Relaxed structures: I4/mmm Ba2PbO4(001) on F-43m InP(100)

2 cells of Ba2PbO4(001) on 2 of InP(100), with [110] along [001]; the film is strained by −3.4% and −3.4% in the plane and +2.8% along its normal. The learned potential PET-MAD placed the film on the substrate, for up to three pairs of terminations. DFT then relaxed up to 6 Å on each side of the interface, with the rest of the substrate held and the rest of the film rigid, and the same atoms of each slab alone.

The interface (12 Ba, 16 In, 24 O, 16 P and 6 Pb atoms), relaxed in r2SCAN+rVV10:
74
Lattice="4.162 4.162 0 -4.162 4.162 0 0 0 56" pbc="T T F"
In -0.001 0.005 7.006
P 0.001 2.387 7.213
P 0.001 5.946 7.211
In -2.08 6.242 8.766
In 2.078 6.242 8.767
P -2.088 4.161 10.254
P 2.088 4.16 10.255
In 0 0 11.718
In 0 4.162 11.718
P 0 2.081 13.189
P 0 6.243 13.189
In -2.081 2.081 14.661
In 2.081 2.081 14.661
P -2.081 4.162 16.132
P 2.081 4.162 16.132
In 0 0 17.604
In 0 4.162 17.604
P 0 2.081 19.075
P 0 6.243 19.075
In -2.081 2.081 20.547
In 2.081 2.081 20.547
P -2.081 4.162 22.018
P 2.081 4.162 22.018
In 0 0 23.49
In 0 4.162 23.49
P -0.002 2.088 24.963
P -0.001 6.236 24.963
In -2.082 6.241 26.44
In 2.079 6.241 26.442
P -2.366 4.162 27.992
P 2.362 4.159 27.991
In -0.002 4.159 28.621
O -0.001 4.157 30.762
Ba -2.084 6.236 30.932
Ba 2.081 6.231 30.949
O 4.149 4.152 31.016
O 0.447 2.106 33.04
O -0.461 6.201 33.048
O -2.056 3.701 33.069
Pb -0.006 4.154 33.142
O 2.044 4.607 33.079
Pb -0.006 8.316 33.092
Ba 2.072 2.074 35.148
Ba 2.075 6.237 35.159
O -0.003 8.318 35.28
O -0.009 4.15 35.361
O 2.074 2.073 37.749
O 2.073 6.236 37.749
Ba -0.006 4.154 37.952
Ba -0.006 8.316 37.952
O -0.007 2.072 39.958
Pb 2.074 2.073 39.957
O -2.084 4.155 39.956
O 2.078 4.155 39.956
O -0.008 6.234 39.958
Pb 2.074 6.235 39.957
Ba -0.006 4.154 41.963
Ba -0.006 8.316 41.963
O 2.074 2.074 42.165
O 2.074 6.236 42.165
O -0.008 4.162 44.549
O 4.154 4.162 44.549
Ba 2.068 2.07 44.747
Ba 2.068 6.233 44.747
O -0.016 2.075 46.763
O -2.09 4.149 46.769
O 2.072 4.149 46.769
Pb -0.008 4.156 46.751
Pb 4.154 4.156 46.751
O -0.016 6.237 46.763
Ba -2.089 6.234 48.757
Ba 2.073 6.234 48.757
O -0.011 4.159 48.92
O 4.152 4.159 48.92

The strained slab of I4/mmm Ba2PbO4(001) alone (12 Ba, 24 O and 6 Pb atoms), relaxed in r2SCAN+rVV10:
42
Lattice="4.162 4.162 0 -4.162 4.162 0 0 0 32" pbc="T T F"
O 4.143 4.143 7.004
O -0.003 4.156 7.004
Ba 2.074 2.079 7.101
Ba 2.069 6.239 7.101
O -2.091 4.621 9.148
O -0.479 2.071 9.151
O 2.071 3.681 9.164
Pb -0.009 4.153 9.169
Pb 4.152 4.152 9.169
O 0.461 6.233 9.16
Ba -2.09 6.228 11.249
Ba 2.075 6.231 11.249
O -0.016 4.151 11.387
O 4.156 4.157 11.387
O -2.087 6.233 13.836
O 2.075 6.233 13.836
Ba -0.005 4.152 14.039
Ba -0.005 8.313 14.039
O -0.006 2.069 16.045
O -2.082 4.152 16.044
O 2.08 4.152 16.044
Pb -2.087 6.232 16.044
O -0.006 6.231 16.045
Pb 2.075 6.232 16.044
Ba -0.005 4.152 18.05
Ba -0.005 8.314 18.05
O -2.087 6.233 18.253
O 2.075 6.233 18.253
O -0.006 4.159 20.637
O 4.156 4.159 20.637
Ba -2.092 6.23 20.834
Ba 2.07 6.23 20.834
Pb -0.007 4.154 22.838
Pb -0.007 8.316 22.838
O -0.015 2.072 22.85
O -2.088 4.147 22.857
O 2.074 4.147 22.857
O -0.015 6.234 22.85
Ba -2.087 6.232 24.844
Ba 2.075 6.232 24.844
O -0.009 4.156 25.007
O 4.153 4.156 25.007

The interface (12 Ba, 16 In, 24 O, 16 P and 6 Pb atoms), relaxed in r2SCAN+rVV10:
74
Lattice="4.162 4.162 0 -4.162 4.162 0 0 0 57.6" pbc="T T F"
P 0.004 6.188 6.905
In -1.606 6.25 8.727
In 1.603 6.253 8.737
P -2.086 4.17 10.138
P 2.081 4.167 10.135
In -0.003 0.025 11.634
In -0.002 4.137 11.629
P 0 2.081 13.098
P 0 6.243 13.098
In -2.081 2.081 14.569
In 2.081 2.081 14.569
P -2.081 4.162 16.041
P 2.081 4.162 16.041
In 0 0 17.513
In 0 4.162 17.513
P 0 2.081 18.984
P 0 6.243 18.984
In -2.081 2.081 20.456
In 2.081 2.081 20.456
P -2.081 4.162 21.927
P 2.081 4.162 21.927
In 0 0 23.399
In 0 4.162 23.399
P 0 2.081 24.87
P 0 6.243 24.87
In -2.061 2.075 26.361
In 2.065 2.073 26.356
P -2.054 4.159 27.836
P 2.076 4.15 27.837
In 0.014 8.128 29.303
In 0.015 4.487 29.361
P 0.529 2.098 30.755
O -0.107 2.083 32.288
Ba -1.855 4.165 32.584
Ba 2.292 4.229 32.566
O 0.398 6.249 32.631
O 2.294 2.502 34.571
O -0.202 4.113 34.684
O -3.459 4.19 34.749
Pb 0.26 6.232 34.741
O 2.378 5.773 34.839
Pb 0.261 2.075 34.92
Ba -1.804 4.126 36.858
Ba 2.362 4.091 36.858
O 0.182 6.218 36.972
O 0.34 2.105 37.093
O -1.809 4.13 39.457
O 2.353 4.13 39.457
Ba 0.273 2.049 39.66
Ba 0.273 6.211 39.66
O -1.804 2.049 41.665
O -3.89 4.128 41.667
Pb -1.809 4.13 41.666
O 0.272 4.128 41.667
Pb 2.353 4.13 41.666
O -1.804 6.211 41.665
Ba 0.273 2.049 43.671
Ba 0.273 6.211 43.671
O -1.809 4.13 43.874
O 2.353 4.13 43.874
O 0.272 2.056 46.258
O 0.272 6.218 46.258
Ba -1.814 4.127 46.456
Ba 2.348 4.127 46.456
O -1.81 2.044 48.478
Pb 0.271 2.051 48.46
O -3.899 4.132 48.472
O 0.263 4.132 48.472
O -1.81 6.206 48.478
Pb 0.271 6.213 48.46
Ba -1.809 4.129 50.466
Ba 2.353 4.129 50.466
O 0.269 2.053 50.629
O 0.269 6.215 50.629
